Relaxed structures from a DFT study of Al substituting for Si at the coincidence interface of Si-terminated CoSi2(111) with Ti(0001)

They can include metastable forms and reference structures, such as a clean host or a free molecule. Learned potentials proposed many of the starting structures, and made any amorphous part.

A periodic cell (AlCo35Si69Ti48), relaxed in r2SCAN with the first 33 atoms held:
153
Lattice="9.3964 3.255 0 -7.5171 6.51 0 0 0 24.5495" pbc="T T T"
Ti -2.582 3.976 19.993
Ti -0.262 5.551 19.993
Ti -2.786 6.772 19.993
Ti 3.938 2.813 20.149
Ti 2.344 4.962 20.149
Ti 5.002 5.268 20.149
Ti 0.181 2.94 20.342
Ti -5.064 4.898 20.342
Ti -0.746 8.461 20.342
Ti 1.876 1.006 20.948
Ti 7.598 4.386 20.948
Ti 1.81 7.652 20.948
Si 1.96 3.298 22.224
Si 5.571 3.313 22.224
Si 3.753 6.433 22.224
Si 0.003 0.008 22.316
Si -1.723 3.297 22.284
Si -3.803 6.368 22.284
Si -0.104 6.634 22.284
Co 3.776 2.086 22.809
Co -1.877 5.433 22.825
Co 1.795 5.466 22.809
Co 5.712 5.491 22.809
Co 0.103 2.148 22.915
Co -5.711 5.361 22.915
Co -0.022 8.79 22.915
Si -3.765 4.341 23.73
Si 0.013 4.343 23.73
Si 3.761 4.348 23.66
Si -1.878 7.614 23.73
Si 1.922 1.044 23.759
Si 7.541 4.407 23.759
Si 1.82 7.592 23.759
Si 3.767 2.171 0.639
Si -1.877 5.437 0.641
Si 1.87 5.438 0.64
Si 5.648 5.447 0.64
Si 0.026 2.186 0.687
Si -5.644 5.415 0.687
Si -0.012 8.71 0.687
Co -3.751 4.349 1.441
Co 0.001 4.36 1.441
Co 3.761 4.352 1.372
Co -1.882 7.603 1.441
Co 1.902 1.091 1.453
Co 7.516 4.374 1.453
Co 1.865 7.592 1.454
Si 0.002 0.012 2.216
Si -1.875 3.281 2.219
Si 1.888 3.272 2.201
Si 5.633 3.273 2.202
Si -3.747 6.513 2.219
Si -0.011 6.519 2.223
Si 3.759 6.514 2.206
Si 1.881 1.101 3.749
Si -3.759 4.352 3.745
Si 0.001 4.365 3.745
Si 3.759 4.36 3.709
Si -1.883 7.617 3.745
Si 7.522 4.364 3.75
Si 1.873 7.613 3.753
Co 0 0.017 4.513
Co -1.874 3.275 4.516
Co 1.882 3.276 4.498
Co 5.639 3.283 4.499
Co -3.761 6.52 4.514
Co -0.006 6.534 4.521
Co 3.753 6.523 4.507
Si 0.005 2.188 5.275
Si 3.762 2.188 5.251
Si -5.641 5.438 5.28
Si -1.882 5.443 5.285
Si 1.874 5.44 5.278
Si 5.636 5.448 5.278
Si -0.003 8.704 5.281
Si -0.004 0.023 6.81
Si -1.878 3.286 6.811
Si 1.88 3.277 6.803
Si 5.641 3.295 6.803
Si -3.76 6.528 6.813
Si -0.013 6.536 6.817
Si 3.747 6.532 6.811
Co 3.773 2.189 7.529
Co -0.004 2.192 7.575
Co -5.644 5.448 7.582
Co -1.883 5.447 7.593
Co 1.857 5.447 7.587
Co 5.64 5.475 7.589
Co -0.007 8.704 7.585
Si 3.756 4.36 8.313
Si 1.885 1.116 8.376
Si -0.019 4.349 8.38
Si -3.768 4.394 8.393
Si 7.505 4.358 8.365
Si -1.867 7.609 8.404
Si 1.878 7.625 8.373
Si -0.027 2.158 9.816
Si -5.655 5.494 9.85
Si 1.851 5.455 9.839
Si 5.623 5.485 9.839
Si 0.008 8.695 9.841
Al 3.786 2.185 9.873
Si -1.879 5.462 9.855
Co 1.805 1.112 10.747
Co -0.077 4.29 10.733
Co 7.496 4.332 10.708
Co 3.756 4.454 10.657
Co 1.896 7.647 10.72
Co -3.784 4.491 10.757
Co -1.746 7.549 10.819
Si -2.09 3.235 11.331
Si 1.928 3.333 11.284
Si 5.585 3.287 11.347
Si 3.774 6.562 11.309
Si 0.169 6.361 11.426
Si -3.72 6.703 11.442
Si -0.024 0.032 11.451
Ti -0.118 2.42 12.511
Ti -0.07 8.512 12.605
Ti -1.844 5.39 12.737
Ti -5.505 5.504 12.716
Ti 3.842 4.334 13.224
Ti 2.302 1.701 13.291
Ti 6.89 4.484 13.332
Ti 2.125 6.935 13.314
Ti 1.014 4.59 13.429
Ti 5.443 6.655 13.359
Ti -2.6 8.195 13.439
Ti -0.197 0.2 14.186
Ti -1.842 3.632 15.153
Ti -3.228 6.077 15.171
Ti -0.474 6.101 15.234
Ti 0.665 2.844 15.436
Ti -0.887 8.747 15.42
Ti 5.506 4.693 15.547
Ti 2.769 5.452 15.525
Ti 4.147 7.686 15.455
Ti 3.388 2.828 15.581
Ti -5.689 7.087 15.846
Ti 1.618 7.897 15.89
Ti 8.39 4.031 16.454
Ti -2.75 7.975 17.424
Ti -3.77 3.292 17.496
Ti 0.911 4.832 17.47
Ti -1.907 5.357 17.651
Ti 3.763 4.415 17.888
Ti 0.014 7.494 17.946
Ti -1.094 2.696 18.007
Ti -4.639 6.062 18.001
Ti 1.85 2.184 18.153
Ti 6.417 3.729 18.154
Ti 2.794 7.022 18.217
Ti -7.49 6.508 18.991

A periodic cell (AlCo35Si69Ti48), relaxed in r2SCAN with the first 33 atoms held:
153
Lattice="9.3964 3.255 0 -7.5171 6.51 0 0 0 24.5495" pbc="T T T"
Ti -2.582 3.976 19.993
Ti -0.262 5.551 19.993
Ti -2.786 6.772 19.993
Ti 3.938 2.813 20.149
Ti 2.344 4.962 20.149
Ti 5.002 5.268 20.149
Ti 0.181 2.94 20.342
Ti -5.064 4.898 20.342
Ti -0.746 8.461 20.342
Ti 1.876 1.006 20.948
Ti 7.598 4.386 20.948
Ti 1.81 7.652 20.948
Si 1.96 3.298 22.224
Si 5.571 3.313 22.224
Si 3.753 6.433 22.224
Si 0.003 0.008 22.316
Si -1.723 3.297 22.284
Si -3.803 6.368 22.284
Si -0.104 6.634 22.284
Co 3.776 2.086 22.809
Co -1.877 5.433 22.825
Co 1.795 5.466 22.809
Co 5.712 5.491 22.809
Co 0.103 2.148 22.915
Co -5.711 5.361 22.915
Co -0.022 8.79 22.915
Si -3.765 4.341 23.73
Si 0.013 4.343 23.73
Si 3.761 4.348 23.66
Si -1.878 7.614 23.73
Si 1.922 1.044 23.759
Si 7.541 4.407 23.759
Si 1.82 7.592 23.759
Si 3.767 2.167 0.639
Si -1.876 5.433 0.641
Si 1.871 5.433 0.64
Si 5.648 5.442 0.64
Si 0.026 2.182 0.687
Si -5.642 5.411 0.687
Si -0.011 8.705 0.687
Co -3.749 4.345 1.44
Co 3.762 4.348 1.374
Co 0.002 4.354 1.44
Co -1.881 7.599 1.44
Co 1.903 1.087 1.452
Co 7.516 4.368 1.453
Co 1.867 7.588 1.453
Si 0.003 0.007 2.213
Si -1.873 3.274 2.217
Si 1.889 3.267 2.206
Si 5.634 3.266 2.206
Si -3.746 6.508 2.217
Si -0.009 6.514 2.217
Si 3.762 6.508 2.206
Si 1.882 1.094 3.75
Si -3.756 4.344 3.744
Si 3.761 4.349 3.712
Si 7.52 4.349 3.75
Si 0.007 4.352 3.744
Si -1.881 7.607 3.744
Si 1.881 7.605 3.75
Co 0.003 0.008 4.508
Co -1.871 3.259 4.511
Co 1.887 3.264 4.506
Co 5.637 3.267 4.506
Co -3.762 6.514 4.511
Co 0.002 6.524 4.511
Co 3.759 6.513 4.507
Si 0.007 2.175 5.279
Si 3.763 2.175 5.277
Si -5.639 5.428 5.279
Si -1.877 5.432 5.257
Si 1.879 5.431 5.277
Si 5.64 5.434 5.277
Si 0.002 8.692 5.278
Si 0.001 0.009 6.805
Si -1.872 3.266 6.809
Si 1.884 3.259 6.809
Si 5.64 3.27 6.809
Si -3.759 6.512 6.808
Si -0.005 6.523 6.809
Si 3.754 6.517 6.81
Co -1.879 5.433 7.532
Co 0.006 2.174 7.581
Co 3.771 2.165 7.585
Co -5.644 5.431 7.58
Co 1.862 5.43 7.585
Co 5.645 5.449 7.586
Co 0.003 8.695 7.58
Si 3.759 4.348 8.291
Si 1.884 1.092 8.373
Si -0.018 4.333 8.393
Si -3.761 4.369 8.393
Si 7.516 4.351 8.374
Si -1.858 7.595 8.392
Si 1.877 7.599 8.374
Si -0.004 2.155 9.834
Si 3.796 2.161 9.848
Si -5.653 5.447 9.834
Si 1.847 5.409 9.848
Si 5.635 5.473 9.849
Si 0.022 8.694 9.834
Al -1.879 5.432 9.868
Co 3.759 4.348 10.577
Co 1.866 1.1 10.715
Co 7.518 4.331 10.716
Co 1.894 7.611 10.715
Co -0.021 4.244 10.795
Co -3.836 4.418 10.795
Co -1.779 7.635 10.795
Si 1.964 3.276 11.341
Si 5.583 3.329 11.343
Si 3.729 6.439 11.341
Si 0 0.008 11.407
Si -2.08 3.225 11.402
Si 0.134 6.362 11.399
Si -3.69 6.711 11.401
Ti -0.093 2.335 12.577
Ti -5.453 5.437 12.578
Ti -0.09 8.526 12.576
Ti -1.878 5.433 12.748
Ti 3.76 4.348 13.239
Ti 2.312 1.595 13.38
Ti 4.925 1.779 13.413
Ti 6.866 4.47 13.38
Ti 0.953 4.62 13.412
Ti 5.4 6.642 13.411
Ti 2.099 6.977 13.379
Ti 0 0.004 14.125
Ti -1.878 3.815 15.188
Ti -3.278 6.242 15.189
Ti -0.477 6.242 15.186
Ti 6.573 2.328 15.419
Ti 0.602 2.919 15.419
Ti 4.103 7.796 15.42
Ti 3.298 2.818 15.56
Ti 5.316 4.716 15.561
Ti 2.665 5.514 15.559
Ti 1.585 0.62 16.081
Ti 8.075 4.329 16.08
Ti 1.618 8.093 16.079
Ti -3.732 3.34 17.465
Ti 0.862 4.875 17.461
Ti -2.765 8.087 17.463
Ti -1.877 5.434 17.633
Ti 3.758 4.347 17.907
Ti -1.054 2.74 17.973
Ti -4.623 6.065 17.972
Ti 0.042 7.496 17.971
Ti 1.911 2.235 18.199
Ti 6.513 3.803 18.198
Ti 2.855 7.007 18.198
Ti 0 0.009 18.882

A periodic cell (AlCo35Si69Ti48), relaxed in r2SCAN with the first 33 atoms held:
153
Lattice="9.3964 3.255 0 -7.5171 6.51 0 0 0 24.5495" pbc="T T T"
Ti -2.582 3.976 19.993
Ti -0.262 5.551 19.993
Ti -2.786 6.772 19.993
Ti 3.938 2.813 20.149
Ti 2.344 4.962 20.149
Ti 5.002 5.268 20.149
Ti 0.181 2.94 20.342
Ti -5.064 4.898 20.342
Ti -0.746 8.461 20.342
Ti 1.876 1.006 20.948
Ti 7.598 4.386 20.948
Ti 1.81 7.652 20.948
Si 1.96 3.298 22.224
Si 5.571 3.313 22.224
Si 3.753 6.433 22.224
Si 0.003 0.008 22.316
Si -1.723 3.297 22.284
Si -3.803 6.368 22.284
Si -0.104 6.634 22.284
Co 3.776 2.086 22.809
Co -1.877 5.433 22.825
Co 1.795 5.466 22.809
Co 5.712 5.491 22.809
Co 0.103 2.148 22.915
Co -5.711 5.361 22.915
Co -0.022 8.79 22.915
Si -3.765 4.341 23.73
Si 0.013 4.343 23.73
Si 3.761 4.348 23.66
Si -1.878 7.614 23.73
Si 1.922 1.044 23.759
Si 7.541 4.407 23.759
Si 1.82 7.592 23.759
Si 3.766 2.166 0.639
Si -1.878 5.432 0.641
Si 1.869 5.432 0.639
Si 5.647 5.443 0.64
Si 0.025 2.181 0.686
Si -5.645 5.41 0.686
Si -0.013 8.705 0.687
Co -3.752 4.345 1.441
Co 3.761 4.347 1.372
Co 0 4.353 1.44
Co -1.884 7.598 1.442
Co 1.901 1.085 1.451
Co 7.514 4.368 1.452
Co 1.863 7.585 1.452
Si 0.001 0.004 2.209
Si -1.877 3.274 2.218
Si 1.888 3.265 2.2
Si 5.632 3.266 2.206
Si -3.748 6.507 2.221
Si -0.013 6.511 2.219
Si 3.759 6.507 2.204
Si 1.881 1.088 3.747
Si -3.763 4.345 3.745
Si 0 4.349 3.743
Si 3.761 4.348 3.708
Si 7.517 4.35 3.748
Si -1.887 7.605 3.747
Si 1.871 7.596 3.749
Co -0.001 -0.001 4.501
Co -1.881 3.263 4.514
Co 1.887 3.263 4.497
Co 5.635 3.268 4.507
Co -3.764 6.511 4.519
Co -0.009 6.517 4.517
Co 3.752 6.511 4.503
Si 0.003 2.172 5.246
Si 3.759 2.175 5.274
Si -5.644 5.424 5.281
Si -1.886 5.428 5.286
Si 1.873 5.426 5.274
Si 5.632 5.434 5.28
Si -0.003 8.687 5.275
Si -1.889 3.269 6.812
Si 1.878 3.256 6.802
Si 5.637 3.27 6.81
Si -3.763 6.511 6.814
Si -0.02 6.513 6.811
Si 3.741 6.515 6.806
Si 1.878 9.763 6.801
Co -0.009 2.171 7.514
Co 3.767 2.163 7.582
Co -5.636 5.425 7.586
Co -1.892 5.432 7.595
Co 1.847 5.431 7.582
Co 5.627 5.451 7.591
Co -0.004 8.679 7.575
Si 3.743 4.345 8.286
Si 1.865 1.096 8.372
Si -0.027 4.324 8.391
Si 7.502 4.342 8.368
Si -3.763 4.361 8.407
Si -1.868 7.594 8.387
Si 1.883 7.602 8.373
Al -0.041 2.147 9.848
Si 3.767 2.154 9.841
Si 1.838 5.424 9.839
Si -5.635 5.455 9.842
Si 0.03 8.682 9.819
Si -1.888 5.428 9.858
Si 5.629 5.457 9.858
Co 3.717 4.35 10.575
Co 7.441 4.276 10.744
Co -1.783 7.573 10.747
Co 1.921 7.628 10.721
Co 1.899 1.082 10.752
Co -0.089 4.322 10.784
Co -3.768 4.439 10.786
Si 1.872 3.289 11.303
Si 5.509 3.277 11.316
Si 3.776 6.455 11.337
Si -0.013 0.025 11.445
Si -2.043 3.196 11.409
Si 0.148 6.387 11.364
Si -3.681 6.71 11.416
Ti -0.147 8.507 12.509
Ti -5.437 5.44 12.597
Ti -0.124 2.29 12.714
Ti -1.848 5.464 12.738
Ti 3.732 4.41 13.22
Ti 2.33 1.626 13.301
Ti 6.785 4.42 13.307
Ti 2.077 6.992 13.336
Ti -3.897 3.41 13.443
Ti 0.93 4.654 13.387
Ti 4.915 1.809 13.458
Ti 1.825 9.515 14.179
Ti -1.747 3.931 15.185
Ti -3.145 6.288 15.243
Ti -0.335 6.368 15.156
Ti 6.617 2.416 15.439
Ti -5.234 4.627 15.418
Ti 3.294 2.943 15.523
Ti 0.678 2.989 15.468
Ti 2.601 5.689 15.547
Ti 5.262 4.778 15.59
Ti 1.794 0.706 15.88
Ti -1.401 1.296 15.859
Ti 1.731 8.519 16.449
Ti -3.643 3.403 17.428
Ti 0.923 4.866 17.484
Ti -2.758 8.144 17.464
Ti -1.791 5.436 17.658
Ti 3.694 4.312 17.889
Ti -1.049 2.718 18.014
Ti -4.605 6.034 17.953
Ti 0.099 7.479 18.003
Ti 1.925 2.166 18.215
Ti 6.585 3.767 18.154
Ti 2.966 6.957 18.154
Ti -0.006 0.033 18.99

A periodic cell (AlCo35Si69Ti48), relaxed in r2SCAN with the first 33 atoms held:
153
Lattice="9.3964 3.255 0 -7.5171 6.51 0 0 0 24.5495" pbc="T T T"
Ti -2.582 3.976 19.993
Ti -0.262 5.551 19.993
Ti -2.786 6.772 19.993
Ti 3.938 2.813 20.149
Ti 2.344 4.962 20.149
Ti 5.002 5.268 20.149
Ti 0.181 2.94 20.342
Ti -5.064 4.898 20.342
Ti -0.746 8.461 20.342
Ti 1.876 1.006 20.948
Ti 7.598 4.386 20.948
Ti 1.81 7.652 20.948
Si 1.96 3.298 22.224
Si 5.571 3.313 22.224
Si 3.753 6.433 22.224
Si 0.003 0.008 22.316
Si -1.723 3.297 22.284
Si -3.803 6.368 22.284
Si -0.104 6.634 22.284
Co 3.776 2.086 22.809
Co -1.877 5.433 22.825
Co 1.795 5.466 22.809
Co 5.712 5.491 22.809
Co 0.103 2.148 22.915
Co -5.711 5.361 22.915
Co -0.022 8.79 22.915
Si -3.765 4.341 23.73
Si 0.013 4.343 23.73
Si 3.761 4.348 23.66
Si -1.878 7.614 23.73
Si 1.922 1.044 23.759
Si 7.541 4.407 23.759
Si 1.82 7.592 23.759
Si 3.767 2.167 0.641
Si -1.876 5.433 0.642
Si 1.871 5.434 0.641
Si 5.649 5.443 0.641
Si 0.027 2.182 0.688
Si -5.643 5.411 0.688
Si -0.011 8.706 0.688
Co -3.749 4.345 1.442
Co 3.762 4.348 1.374
Co 0.002 4.355 1.442
Co -1.881 7.598 1.442
Co 1.903 1.086 1.454
Co 7.517 4.369 1.455
Co 1.866 7.588 1.455
Si 0.003 0.007 2.218
Si -1.873 3.275 2.223
Si 1.889 3.266 2.207
Si 5.634 3.267 2.207
Si -3.746 6.508 2.222
Si -0.009 6.513 2.223
Si 3.761 6.509 2.207
Si -3.755 4.344 3.747
Si 3.762 4.349 3.712
Si 0.007 4.352 3.747
Si -1.881 7.607 3.747
Si 1.885 1.089 3.753
Si 7.523 4.354 3.753
Si 1.876 7.605 3.753
Co 0.003 0.009 4.517
Co -1.87 3.265 4.521
Co 1.888 3.26 4.507
Co 5.64 3.27 4.507
Co -3.758 6.511 4.52
Co -0.002 6.523 4.521
Co 3.756 6.514 4.507
Si 0.008 2.176 5.285
Si 3.766 2.175 5.274
Si -5.638 5.428 5.284
Si -1.877 5.432 5.286
Si 1.878 5.428 5.274
Si 5.639 5.437 5.275
Si 0.002 8.692 5.284
Si 0.002 0.01 6.816
Si 1.886 3.249 6.809
Si -1.873 3.269 6.816
Si 5.65 3.275 6.809
Si -3.755 6.513 6.816
Si -0.005 6.52 6.816
Si 3.745 6.521 6.809
Co 0 2.175 7.59
Co 3.783 2.165 7.58
Co -5.638 5.436 7.589
Co -1.878 5.434 7.592
Co 1.858 5.42 7.58
Co 5.64 5.459 7.58
Co 0.006 8.688 7.59
Si 3.76 4.348 8.288
Si 1.885 1.102 8.375
Si -0.018 4.328 8.392
Si 7.509 4.346 8.375
Si -3.765 4.374 8.392
Si -1.851 7.597 8.392
Si 1.887 7.594 8.375
Si 3.801 2.173 9.836
Si -1.877 5.433 9.849
Si 1.856 5.4 9.836
Si 5.625 5.47 9.836
Si -0.021 2.147 9.86
Si -5.651 5.468 9.86
Si 0.04 8.683 9.861
Co 3.761 4.348 10.589
Co 1.906 1.153 10.706
Co 7.454 4.338 10.707
Co 1.921 7.55 10.707
Co -0.085 4.276 10.753
Co -3.775 4.459 10.752
Co -1.772 7.563 10.753
Si 1.917 3.314 11.329
Si 5.577 3.268 11.33
Si 3.787 6.463 11.328
Al 0.002 0.007 11.442
Si -2.087 3.218 11.37
Si 0.144 6.359 11.368
Si -3.691 6.722 11.369
Ti -0.151 2.417 12.637
Ti -5.351 5.446 12.638
Ti -0.129 8.434 12.639
Ti -1.878 5.433 12.717
Ti 3.76 4.347 13.217
Ti 2.249 1.615 13.348
Ti 6.883 4.404 13.348
Ti 2.152 7.023 13.346
Ti 4.896 1.753 13.413
Ti 0.946 4.662 13.413
Ti 5.437 6.627 13.411
Ti 0.004 0.006 14.128
Ti -1.855 3.821 15.184
Ti -3.286 6.218 15.183
Ti -0.496 6.259 15.183
Ti 6.547 2.328 15.454
Ti 3.292 2.821 15.546
Ti 0.617 2.943 15.453
Ti 5.314 4.706 15.546
Ti 2.674 5.514 15.546
Ti 4.117 7.771 15.454
Ti 1.623 0.622 16.046
Ti 8.054 4.36 16.044
Ti 1.601 8.057 16.043
Ti -3.712 3.324 17.463
Ti 0.864 4.899 17.459
Ti -2.786 8.075 17.461
Ti -1.877 5.433 17.633
Ti 3.76 4.347 17.904
Ti -1.049 2.737 17.985
Ti -4.626 6.062 17.983
Ti 0.043 7.499 17.985
Ti 1.907 2.24 18.189
Ti 6.511 3.796 18.188
Ti 2.862 7.006 18.188
Ti 0.001 0.008 18.865

A periodic cell (AlCo35Si69Ti48), relaxed in r2SCAN with the first 33 atoms held:
153
Lattice="9.3964 3.255 0 -7.5171 6.51 0 0 0 24.5495" pbc="T T T"
Ti -2.582 3.976 19.993
Ti -0.262 5.551 19.993
Ti -2.786 6.772 19.993
Ti 3.938 2.813 20.149
Ti 2.344 4.962 20.149
Ti 5.002 5.268 20.149
Ti 0.181 2.94 20.342
Ti -5.064 4.898 20.342
Ti -0.746 8.461 20.342
Ti 1.876 1.006 20.948
Ti 7.598 4.386 20.948
Ti 1.81 7.652 20.948
Si 1.96 3.298 22.224
Si 5.571 3.313 22.224
Si 3.753 6.433 22.224
Si 0.003 0.008 22.316
Si -1.723 3.297 22.284
Si -3.803 6.368 22.284
Si -0.104 6.634 22.284
Co 3.776 2.086 22.809
Co -1.877 5.433 22.825
Co 1.795 5.466 22.809
Co 5.712 5.491 22.809
Co 0.103 2.148 22.915
Co -5.711 5.361 22.915
Co -0.022 8.79 22.915
Si -3.765 4.341 23.73
Si 0.013 4.343 23.73
Si 3.761 4.348 23.66
Si -1.878 7.614 23.73
Si 1.922 1.044 23.759
Si 7.541 4.407 23.759
Si 1.82 7.592 23.759
Si 3.765 2.165 0.639
Si -1.878 5.431 0.641
Si 1.868 5.431 0.639
Si 5.647 5.441 0.64
Si 0.025 2.179 0.686
Si -5.644 5.408 0.687
Si -0.013 8.705 0.687
Co -3.75 4.343 1.441
Co 3.759 4.345 1.372
Co -0.001 4.351 1.441
Co -1.883 7.597 1.44
Co 1.902 1.083 1.452
Co 7.514 4.367 1.454
Co 1.864 7.585 1.453
Si 0.001 0.004 2.212
Si -1.876 3.272 2.225
Si 1.887 3.263 2.203
Si 5.631 3.265 2.204
Si -3.747 6.505 2.22
Si -0.012 6.51 2.217
Si 3.759 6.506 2.202
Si 1.882 1.084 3.749
Si -3.757 4.339 3.745
Si 0 4.345 3.744
Si 3.756 4.344 3.708
Si -1.885 7.603 3.745
Si 1.873 7.598 3.749
Si 7.517 4.35 3.75
Co -0.001 0.003 4.508
Co -1.875 3.259 4.526
Co 1.881 3.254 4.502
Co 5.632 3.266 4.503
Co -3.759 6.506 4.516
Co -0.008 6.515 4.513
Co 3.754 6.508 4.499
Si 0.002 2.169 5.279
Si 3.759 2.169 5.27
Si -5.642 5.423 5.272
Si -1.882 5.425 5.288
Si 1.875 5.422 5.264
Si 5.634 5.43 5.278
Si -0.005 8.685 5.268
Si 1.874 3.249 6.804
Si -1.88 3.262 6.823
Si 5.635 3.265 6.806
Si 9.391 3.256 6.804
Si -3.757 6.502 6.812
Si -0.014 6.507 6.807
Si 3.75 6.513 6.8
Co -0.008 2.164 7.582
Co 3.762 2.156 7.574
Co -5.642 5.425 7.57
Co -1.881 5.424 7.599
Co 1.859 5.423 7.565
Co 5.634 5.447 7.587
Co -0.006 8.677 7.565
Si 3.752 4.341 8.281
Si 1.864 1.089 8.368
Si -0.013 4.321 8.384
Si 7.506 4.339 8.371
Si -3.764 4.364 8.403
Si -1.872 7.585 8.376
Si 1.88 7.589 8.354
Si 3.763 2.157 9.826
Si 1.866 5.408 9.823
Si -5.66 5.452 9.819
Si 0.026 8.663 9.802
Si -0.045 2.152 9.869
Si -1.883 5.404 9.876
Si 5.643 5.465 9.862
Co 3.741 4.339 10.568
Co 1.835 1.095 10.71
Co -0.01 4.284 10.726
Co 7.501 4.261 10.704
Co -1.797 7.572 10.73
Co 1.909 7.598 10.699
Co -3.813 4.475 10.764
Si 1.919 3.264 11.327
Si 5.549 3.293 11.287
Si 0.127 6.365 11.315
Si 3.777 6.447 11.321
Al -2.014 3.228 11.447
Si -3.719 6.733 11.379
Si 1.858 9.748 11.409
Ti -0.143 8.48 12.491
Ti -5.47 5.448 12.563
Ti -0.041 2.181 12.739
Ti -1.898 5.563 12.761
Ti 3.701 4.392 13.223
Ti 2.415 1.577 13.345
Ti 6.777 4.399 13.333
Ti 0.848 4.64 13.333
Ti 2.069 6.961 13.309
Ti 4.949 1.876 13.436
Ti 5.421 6.652 13.458
Ti 1.804 9.467 14.184
Ti -1.756 3.936 15.102
Ti -0.333 6.361 15.147
Ti -3.153 6.355 15.271
Ti 6.617 2.414 15.449
Ti -5.239 4.66 15.391
Ti 3.309 2.913 15.547
Ti 0.687 3.029 15.466
Ti 2.591 5.684 15.533
Ti 5.253 4.776 15.586
Ti 1.704 0.716 15.912
Ti -1.393 1.293 15.869
Ti 1.722 8.489 16.454
Ti -3.642 3.412 17.408
Ti 0.936 4.876 17.502
Ti -2.732 8.162 17.502
Ti -1.794 5.429 17.642
Ti 3.692 4.315 17.888
Ti -4.605 6.041 17.935
Ti -1.036 2.726 17.998
Ti 0.098 7.48 18.009
Ti 1.929 2.173 18.223
Ti 6.598 3.786 18.165
Ti 2.976 6.943 18.151
Ti 0.001 0.035 18.984

A periodic cell (AlCo35Si69Ti48), relaxed in r2SCAN with the first 33 atoms held:
153
Lattice="9.3964 3.255 0 -7.5171 6.51 0 0 0 24.5495" pbc="T T T"
Ti -2.582 3.976 19.993
Ti -0.262 5.551 19.993
Ti -2.786 6.772 19.993
Ti 3.938 2.813 20.149
Ti 2.344 4.962 20.149
Ti 5.002 5.268 20.149
Ti 0.181 2.94 20.342
Ti -5.064 4.898 20.342
Ti -0.746 8.461 20.342
Ti 1.876 1.006 20.948
Ti 7.598 4.386 20.948
Ti 1.81 7.652 20.948
Si 1.96 3.298 22.224
Si 5.571 3.313 22.224
Si 3.753 6.433 22.224
Si 0.003 0.008 22.316
Si -1.723 3.297 22.284
Si -3.803 6.368 22.284
Si -0.104 6.634 22.284
Co 3.776 2.086 22.809
Co -1.877 5.433 22.825
Co 1.795 5.466 22.809
Co 5.712 5.491 22.809
Co 0.103 2.148 22.915
Co -5.711 5.361 22.915
Co -0.022 8.79 22.915
Si -3.765 4.341 23.73
Si 0.013 4.343 23.73
Si 3.761 4.348 23.66
Si -1.878 7.614 23.73
Si 1.922 1.044 23.759
Si 7.541 4.407 23.759
Si 1.82 7.592 23.759
Si 3.766 2.165 0.638
Si -1.877 5.431 0.64
Si 1.869 5.431 0.639
Si 5.647 5.44 0.64
Si 0.026 2.18 0.686
Si -5.644 5.409 0.686
Si -0.012 8.704 0.686
Co -3.75 4.342 1.44
Co 3.76 4.344 1.371
Co 0.001 4.352 1.44
Co -1.883 7.596 1.439
Co 1.902 1.083 1.451
Co 7.515 4.367 1.453
Co 1.865 7.585 1.452
Si 0.002 0.004 2.213
Si -1.875 3.272 2.22
Si 1.888 3.263 2.203
Si 5.632 3.264 2.202
Si -3.747 6.505 2.216
Si -0.011 6.511 2.217
Si 3.76 6.505 2.201
Si 1.882 1.085 3.748
Si -3.756 4.337 3.743
Si 0.003 4.347 3.743
Si 3.758 4.343 3.707
Si 7.521 4.348 3.749
Si -1.884 7.602 3.742
Si 1.875 7.599 3.749
Co 0.001 0.003 4.509
Co -1.872 3.258 4.518
Co 1.883 3.256 4.503
Co 5.636 3.264 4.501
Co -3.76 6.503 4.51
Co -0.005 6.518 4.512
Co 3.755 6.505 4.499
Si 0.005 2.169 5.279
Si 3.761 2.168 5.263
Si -5.641 5.42 5.271
Si -1.88 5.426 5.279
Si 1.875 5.422 5.267
Si 5.638 5.429 5.273
Si -0.002 8.687 5.272
Si 1.877 3.246 6.805
Si -1.871 3.264 6.812
Si 5.64 3.267 6.802
Si -7.515 6.509 6.805
Si -3.76 6.498 6.803
Si -0.015 6.513 6.806
Si 3.747 6.503 6.797
Co 3.767 2.149 7.563
Co -0.001 2.166 7.583
Co -5.637 5.412 7.572
Co -1.883 5.428 7.586
Co 1.849 5.421 7.572
Co 5.646 5.45 7.583
Co -0.002 8.684 7.573
Si 3.754 4.337 8.259
Si 1.871 1.08 8.365
Si -0.023 4.318 8.398
Si 7.516 4.342 8.372
Si -3.759 4.363 8.395
Si -1.866 7.59 8.373
Si 1.879 7.588 8.359
Si 3.767 2.154 9.823
Si -5.648 5.417 9.819
Si -1.899 5.43 9.845
Si 1.856 5.403 9.833
Si 5.668 5.48 9.845
Si 0.033 8.678 9.812
Si -0.021 2.139 9.868
Co 3.794 4.371 10.524
Co 1.84 1.028 10.694
Co 7.506 4.302 10.719
Co -1.788 7.569 10.731
Co 1.904 7.599 10.707
Co -0.146 4.265 10.755
Co -3.769 4.453 10.784
Al 1.925 3.272 11.308
Si 5.553 3.288 11.265
Si 0.142 6.338 11.343
Si 3.779 6.444 11.32
Si 9.375 3.249 11.444
Si -3.71 6.738 11.401
Si -2.074 3.195 11.46
Ti -0.157 8.473 12.49
Ti -5.454 5.424 12.561
Ti -0.13 2.264 12.732
Ti -1.885 5.496 12.735
Ti 3.725 4.444 13.245
Ti 6.766 4.416 13.295
Ti 2.062 6.969 13.31
Ti 2.329 1.54 13.392
Ti 4.907 1.875 13.399
Ti 0.866 4.664 13.426
Ti -3.921 3.417 13.461
Ti 1.809 9.491 14.179
Ti -1.769 3.958 15.172
Ti -3.181 6.357 15.242
Ti -0.359 6.386 15.163
Ti 6.585 2.427 15.426
Ti -5.257 4.665 15.399
Ti 3.29 2.927 15.528
Ti 0.66 3.014 15.485
Ti 5.244 4.787 15.59
Ti 2.594 5.702 15.551
Ti -1.425 1.303 15.845
Ti 1.677 0.714 15.966
Ti 1.687 8.495 16.446
Ti -3.657 3.423 17.42
Ti 4.763 1.661 17.49
Ti 0.912 4.898 17.478
Ti -1.804 5.455 17.651
Ti 3.681 4.318 17.889
Ti -4.616 6.051 17.949
Ti -1.045 2.731 17.996
Ti 0.083 7.49 18.006
Ti 1.93 2.195 18.233
Ti 6.587 3.788 18.159
Ti 2.961 6.967 18.154
Ti -0.004 0.043 18.981
